Relaxed structures from a DFT study of a free-standing (111) film of 5 cation layers cut from cubic (Fm-3m) HfO2; with 4 H2O taken up on each face per 44 Å² cell

They can include metastable forms, forms that only their symmetry keeps from distorting, and reference structures, such as a clean host or a free molecule. Many lattices were held, and may come from another functional. Learned potentials proposed many of the starting structures, and made any amorphous part.

A film (16 H, 20 Hf and 48 O atoms), relaxed in r2SCAN+rVV10:
84
Lattice="7.1274 0 0 3.5637 6.1725 0 0 0 34.7" pbc="T T F"
H 3.598 3.702 6.998
O 3.54 3.988 7.912
H 3.406 3.155 8.467
H 9.42 5.016 8.495
H 4.76 5.095 8.83
H 5.489 0.314 8.924
O 8.752 5.569 8.97
H 2.993 1.048 9.144
H 8.405 2.226 9.363
O 5.162 5.73 9.449
H 0.808 0.768 9.452
O 3.069 1.964 9.457
O 7.576 1.742 9.573
O 3.297 4.249 10.85
O 5.292 1.073 10.94
O 7.092 4.14 10.852
Hf 8.724 5.241 11.302
Hf 5.224 5.124 11.413
Hf 3.54 2.203 11.464
Hf 6.889 2.208 11.604
O 3.096 0.268 11.982
O 0.262 0.23 12.238
O 1.705 2.774 12.249
O 5.167 3.234 12.167
O 8.683 5.285 13.346
O 6.852 2.212 13.686
O 3.662 2.048 13.78
O 5.404 5.097 13.823
Hf 7.107 0.067 14.321
Hf 8.846 3.102 14.314
Hf 3.503 0.049 14.396
Hf 5.232 3.173 14.469
O 1.611 1.157 14.972
O 3.297 4.271 14.981
O 5.415 0.869 15.257
O 7.31 4.138 15.255
O 3.358 0.111 16.479
O 5.174 3.205 16.482
O 3.74 6.098 16.738
O 1.922 3.006 16.752
Hf 5.359 1.021 17.311
Hf 7.169 4.12 17.319
Hf 1.778 1.059 17.385
Hf 3.53 4.135 17.388
O 6.963 2.152 17.96
O 8.775 5.25 17.953
O 3.77 1.955 18.221
O 5.52 5.04 18.222
O 1.714 1.195 19.449
O 3.378 4.102 19.442
O 5.531 0.936 19.733
O 7.399 3.974 19.718
Hf 5.474 5.094 20.234
Hf 3.635 2.034 20.303
Hf 7.163 2.013 20.367
Hf 8.976 5.157 20.403
O 3.491 0.031 20.889
O 5.287 3.17 20.913
O 3.832 6.013 21.017
O 2.017 2.97 21.355
O 6.892 1.84 22.443
O 5.559 5.066 22.535
O 8.976 5.489 22.474
O 4.028 1.792 22.719
Hf 3.812 6.05 23.099
Hf 5.484 3.141 23.236
Hf 7.165 6.064 23.291
Hf 1.958 2.983 23.399
O 3.628 4.097 23.762
O 1.819 1.018 23.851
O 7.374 3.956 23.851
O 6.628 0.236 25.13
H 5.605 0.06 25.25
O 5.511 2.615 25.243
O 4.161 0.14 25.254
H 6.631 1.196 25.341
H 4.755 2.092 25.556
O 2.225 3.171 25.732
H 2.869 3.891 25.777
H 7.375 5.647 25.873
H 6.371 3.505 26.233
H 8.54 3.473 26.207
O 7.024 4.039 26.789
H 6.745 3.947 27.702

A film (16 H, 20 Hf and 48 O atoms), relaxed in r2SCAN+rVV10:
84
Lattice="7.1274 0 0 3.5637 6.1725 0 0 0 35.4" pbc="T T F"
H 3.587 4.537 6.976
O 3.287 4.627 7.884
H 3.412 3.707 8.32
H 8.983 5.516 8.536
H 2.754 1.896 8.648
H 4.473 0.585 8.865
H 4.308 5.537 8.893
O 3.542 2.319 9.003
O 8.197 5.806 9.041
H 8.045 2.953 9.526
O 4.99 5.974 9.458
H 1.209 0.786 9.55
O 8.232 2.224 10.13
O 5.303 1.502 10.838
O 3.06 4.593 10.798
Hf 3.301 2.527 11.115
O 6.966 4.383 11.142
Hf 8.547 5.741 11.354
O 2.977 0.605 11.543
Hf 5.094 5.326 11.563
Hf 6.831 2.476 11.794
O 7.26 0.456 12.272
O 4.838 3.409 12.299
O 1.75 2.914 12.567
O 8.512 5.915 13.369
O 5.496 5.402 13.752
O 6.681 2.366 13.86
Hf 6.929 0.263 14.32
O 3.638 2.103 14.401
Hf 8.869 3.059 14.567
Hf 5.104 3.517 14.558
O 3.22 4.496 14.729
Hf 3.513 0.16 14.818
O 1.407 1.152 15.347
O 7.362 4.275 15.361
O 5.479 0.682 15.721
O 5.113 3.65 16.548
O 3.272 0.071 16.905
O 2.081 3.147 16.905
Hf 7.114 4.157 17.425
O 3.805 6.004 17.509
Hf 1.73 1.248 17.647
Hf 5.471 0.804 17.737
O 6.957 2.22 17.866
Hf 3.653 4.069 17.962
O 3.935 1.985 18.482
O 8.687 5.076 18.487
O 5.655 4.579 18.842
O 1.718 1.38 19.659
O 5.803 0.896 20.028
O 3.414 3.957 20.031
Hf 3.695 1.892 20.565
O 7.548 3.733 20.666
Hf 5.65 4.706 20.836
Hf 9.027 5.168 20.805
O 7.125 6.123 20.975
Hf 7.397 1.791 21.07
O 5.283 2.812 21.625
O 4.084 5.866 21.551
O 2.254 2.296 22.008
O 9.002 5.339 22.809
O 7.105 1.618 23.133
O 5.935 4.833 23.096
Hf 3.935 5.769 23.638
O 4.206 1.448 23.851
Hf 5.679 2.905 23.857
Hf 2.206 2.445 24.013
O 3.768 3.841 24.138
Hf 7.496 5.679 24.209
O 1.92 0.543 24.646
O 7.714 3.631 24.577
O 9.678 6.018 25.265
H 6.13 0.761 25.614
O 5.648 2.523 25.924
H 2.926 3.826 26.175
H 4.754 2.376 26.264
O 2.694 2.892 26.308
O 7.453 5.748 26.477
H 8.434 5.787 26.508
H 1.855 2.902 26.83
H 6.677 2.918 26.901
H 7.256 4.883 26.914
O 7.419 3.276 27.531
H 7.168 3.032 28.424

A film (16 H, 20 Hf and 48 O atoms), relaxed in r2SCAN+rVV10:
84
Lattice="7.1274 0 0 3.5637 6.1725 0 0 0 34.5" pbc="T T F"
H 7.11 4.495 6.985
O 6.821 4.586 7.896
H 6.95 3.667 8.333
H 5.397 5.474 8.549
H 6.298 1.856 8.662
H 0.893 0.548 8.878
H 7.851 5.498 8.906
O 7.085 2.281 9.016
O 4.612 5.769 9.054
H 4.46 2.914 9.536
O 8.535 5.935 9.469
H 4.752 0.747 9.561
O 4.648 2.185 10.14
O 6.605 4.556 10.809
O 1.719 1.461 10.851
Hf 6.845 2.489 11.127
O 3.38 4.345 11.152
Hf 4.962 5.7 11.365
O 6.519 0.567 11.558
Hf 8.636 5.288 11.575
Hf 3.246 2.438 11.804
O 3.678 0.419 12.287
O 8.381 3.371 12.309
O 5.292 2.881 12.574
O 4.929 5.874 13.38
O 9.038 5.36 13.765
O 3.1 2.331 13.87
Hf 3.344 0.225 14.334
O 7.177 2.067 14.399
Hf 5.282 3.022 14.575
Hf 8.646 3.475 14.568
Hf 7.055 0.126 14.826
O 6.762 4.458 14.752
O 4.951 1.116 15.354
O 3.779 4.24 15.372
O 1.892 0.659 15.726
O 8.657 3.593 16.559
O 6.821 0.043 16.909
O 5.617 3.101 16.92
Hf 3.537 4.119 17.431
O 7.338 5.972 17.497
Hf 1.879 0.776 17.745
Hf 5.27 1.201 17.668
O 3.373 2.187 17.91
Hf 7.189 4.037 17.959
O 7.472 1.953 18.504
O 5.101 5.047 18.489
O 9.199 4.593 18.819
O 5.265 1.323 19.683
O 2.201 0.839 20.035
O 6.964 3.941 20.024
Hf 7.222 1.861 20.586
O 3.962 3.735 20.638
Hf 9.183 4.691 20.807
Hf 5.461 5.136 20.834
Hf 3.779 1.79 21.074
O 3.546 6.105 21.135
O 7.626 5.861 21.522
O 1.714 2.794 21.55
O 5.78 2.36 21.998
O 5.497 5.33 22.869
O 3.46 1.57 23.109
O 9.356 4.752 23.055
Hf 7.51 5.746 23.602
O 7.778 1.453 23.767
Hf 2.083 2.866 23.901
Hf 5.776 2.529 24.018
Hf 3.792 5.684 24.032
O 7.3 3.862 24.296
O 4.118 3.645 24.446
O 5.512 0.558 24.48
O 3.079 0.09 25.588
H 2.875 1.044 25.811
O 2.149 2.55 25.943
H 5.795 5.839 25.899
O 4.153 5.795 26.063
O 6.013 2.301 26.319
H 8.397 2.532 26.344
H 5.675 1.396 26.388
H 0.417 0.478 26.472
H 5.316 2.864 26.864
H 3.395 3.143 27.055
H 4.176 4.438 27.124
O 4.17 3.536 27.515

A film (16 H, 20 Hf and 48 O atoms), relaxed in r2SCAN+rVV10:
84
Lattice="7.1274 0 0 3.5637 6.1725 0 0 0 33.3" pbc="T T F"
O 2.123 0.62 7.012
H 2.943 1.03 7.363
H 1.287 1.747 7.553
H 7.255 2.896 7.577
H 5.489 6.058 7.631
H 4.964 1.634 7.952
O 8.005 2.546 8.068
H 9.149 4.157 8.128
O 4.18 2.137 8.204
H 4.892 3.854 8.446
H 3.365 4.984 8.37
O 9.479 5.045 8.371
O 4.885 4.741 8.851
O 2.164 0.948 9.861
O 6.008 1.175 9.88
O 7.408 4.163 10.108
Hf 4.034 2.006 10.249
Hf 7.755 2.157 10.357
O 2.593 3.344 10.562
Hf 9.189 5.303 10.56
Hf 5.801 5.241 10.695
O 4.039 0.236 11.289
O 3.873 5.818 11.327
O 5.24 3.244 11.446
O 7.929 2.072 12.368
O 9.016 4.931 12.772
O 5.819 5.357 12.825
O 3.565 2.023 13.231
Hf 0.308 0.059 13.328
Hf 4 0.034 13.538
Hf 5.361 3.178 13.488
O 5.822 1.172 13.722
Hf 1.948 3.085 13.776
O 3.862 4.37 14.3
O 7.139 3.84 14.353
O 1.506 1.084 14.665
O 7.685 6.132 15.528
O 5.243 2.836 15.877
O 1.995 3.319 15.855
Hf 7.168 4.119 16.4
O 10.446 6.078 16.385
Hf 3.769 4.076 16.61
Hf 1.558 1.046 16.69
Hf 5.287 1.003 16.9
O 5.572 5.217 16.916
O 3.332 1.803 17.445
O 7.211 2.286 17.423
O 8.333 5.163 17.772
O 3.821 4.038 18.635
O 5.316 1.282 18.947
O 1.465 0.752 19
Hf 3.379 2.037 19.524
O 6.633 3.95 19.577
Hf 7.094 1.945 19.812
Hf 8.455 5.088 19.762
Hf 5.019 5.063 19.972
O 8.889 3.099 20.069
O 3.438 0.191 20.528
O 10.199 5.938 20.475
O 4.526 3.05 20.932
O 7.215 1.879 21.854
O 8.416 4.886 22.011
O 5.019 5.476 21.972
Hf 10.219 6.054 22.605
O 2.736 1.778 22.738
Hf 6.83 5.992 22.741
Hf 4.701 2.965 22.943
Hf 8.422 3.116 23.051
O 5.048 0.958 23.192
O 6.447 3.947 23.42
O 3.165 4.174 23.439
O 0.445 0.382 24.449
H 1.965 0.139 24.931
O 2.978 0.078 24.929
H 7.564 1.269 24.854
O 8.277 2.986 25.096
H 3.308 0.966 25.171
O 4.449 2.575 25.232
H 7.493 3.489 25.348
H 5.199 2.226 25.723
H 4.04 3.375 25.746
H 3.405 5.238 25.669
H 2.386 4.094 25.937
O 3.206 4.503 26.288
